Relaxed structures: Ni5Ag3

In Ni5Ag3, a fraction x of the Ni atoms was replaced by Co. Every composition used one cell of 8 atoms with 5 of these sites, and the atoms and the lattice relaxed.

Ni5Ag3 (Cmmm), spin-polarized, relaxed in PBEsol (VASP):
{"group": "Cmmm", "cell": {"a": 7.372, "b": 7.5, "c": 3.673}, "sites": [["Ag", "2b", 0, 0.5, 0], ["Ag", "4j", 0, 0.2431, 0.5], ["Ni", "2a", 0, 0, 0], ["Ni", "4e", 0.25, 0.25, 0], ["Ni", "4h", 0.241, 0, 0.5]]}

Ni5Ag3 (Cmmm), spin-polarized, relaxed in N12 (VASP):
{"group": "Cmmm", "cell": {"a": 7.407, "b": 7.538, "c": 3.689}, "sites": [["Ag", "2b", 0, 0.5, 0], ["Ag", "4j", 0, 0.2422, 0.5], ["Ni", "2a", 0, 0, 0], ["Ni", "4e", 0.25, 0.25, 0], ["Ni", "4h", 0.2414, 0, 0.5]]}

Ni5Ag3 (Cmmm), spin-polarized, relaxed in LDA (our DFT code):
{"group": "Cmmm", "cell": {"a": 7.276, "b": 7.409, "c": 3.638}, "sites": [["Ag", "2b", 0, 0.5, 0], ["Ag", "4j", 0, 0.2427, 0.5], ["Ni", "2a", 0, 0, 0], ["Ni", "4e", 0.25, 0.25, 0], ["Ni", "4h", 0.2415, 0, 0.5]]}

CoNi4Ag3 (Cmmm), spin-polarized, relaxed in N12 (VASP):
{"group": "Cmmm", "cell": {"a": 7.269, "b": 7.659, "c": 3.714}, "sites": [["Ag", "2b", 0, 0.5, 0], ["Ag", "4j", 0, 0.2473, 0.5], ["Co", "2a", 0, 0, 0], ["Ni", "4e", 0.25, 0.25, 0], ["Ni", "4h", 0.2342, 0, 0.5]]}

CoNi4Ag3 (Cmmm), spin-polarized, relaxed in LDA (our DFT code):
{"group": "Cmmm", "cell": {"a": 7.189, "b": 7.515, "c": 3.644}, "sites": [["Ag", "2b", 0, 0.5, 0], ["Ag", "4j", 0, 0.2458, 0.5], ["Co", "2a", 0, 0, 0], ["Ni", "4e", 0.25, 0.25, 0], ["Ni", "4h", 0.2364, 0, 0.5]]}

Co3Ni2Ag3 (Cmmm), spin-polarized, relaxed in N12 (VASP):
{"group": "Cmmm", "cell": {"a": 7.377, "b": 7.439, "c": 3.775}, "sites": [["Ag", "2b", 0, 0.5, 0], ["Ag", "4j", 0, 0.2429, 0.5], ["Co", "2a", 0, 0, 0], ["Co", "4e", 0.25, 0.25, 0], ["Ni", "4h", 0.2416, 0, 0.5]]}

Co3Ni2Ag3 (Cmmm), spin-polarized, relaxed in LDA (our DFT code):
{"group": "Cmmm", "cell": {"a": 7.257, "b": 7.354, "c": 3.697}, "sites": [["Ag", "2b", 0, 0.5, 0], ["Ag", "4j", 0, 0.243, 0.5], ["Co", "2a", 0, 0, 0], ["Co", "4e", 0.25, 0.25, 0], ["Ni", "4h", 0.2412, 0, 0.5]]}

Co3Ni2Ag3 (Cmmm), spin-polarized, relaxed in r2SCAN (our DFT code):
{"group": "Cmmm", "cell": {"a": 7.441, "b": 7.562, "c": 3.821}, "sites": [["Ag", "2b", 0, 0.5, 0], ["Ag", "4h", 0.2484, 0, 0.5], ["Co", "2a", 0, 0, 0], ["Co", "4e", 0.25, 0.25, 0], ["Ni", "4j", 0, 0.2364, 0.5]]}

Co4NiAg3 (Cmmm), spin-polarized, unstable to distortion according to a learned potential, relaxed in N12 (VASP):
{"group": "Cmmm", "cell": {"a": 7.396, "b": 7.779, "c": 3.611}, "sites": [["Ag", "2b", 0, 0.5, 0], ["Ag", "4h", 0.2402, 0, 0.5], ["Co", "4e", 0.25, 0.25, 0], ["Co", "4j", 0, 0.2414, 0.5], ["Ni", "2a", 0, 0, 0]]}

Co4NiAg3 (Cmmm), spin-polarized, unstable to distortion according to a learned potential, relaxed in LDA (our DFT code):
{"group": "Cmmm", "cell": {"a": 7.302, "b": 7.58, "c": 3.575}, "sites": [["Ag", "2b", 0, 0.5, 0], ["Ag", "4h", 0.2403, 0, 0.5], ["Co", "4e", 0.25, 0.25, 0], ["Co", "4j", 0, 0.2419, 0.5], ["Ni", "2a", 0, 0, 0]]}

Co5Ag3 (Cmmm), spin-polarized, unstable to distortion according to a learned potential, relaxed in N12 (VASP):
{"group": "Cmmm", "cell": {"a": 7.5, "b": 7.585, "c": 3.648}, "sites": [["Ag", "2b", 0, 0.5, 0], ["Ag", "4h", 0.2439, 0, 0.5], ["Co", "2a", 0, 0, 0], ["Co", "4e", 0.25, 0.25, 0], ["Co", "4j", 0, 0.2366, 0.5]]}

Co5Ag3 (Cmmm), spin-polarized, unstable to distortion according to a learned potential, relaxed in LDA (our DFT code):
{"group": "Cmmm", "cell": {"a": 7.39, "b": 7.431, "c": 3.599}, "sites": [["Ag", "2b", 0, 0.5, 0], ["Ag", "4h", 0.2429, 0, 0.5], ["Co", "2a", 0, 0, 0], ["Co", "4e", 0.25, 0.25, 0], ["Co", "4j", 0, 0.2381, 0.5]]}
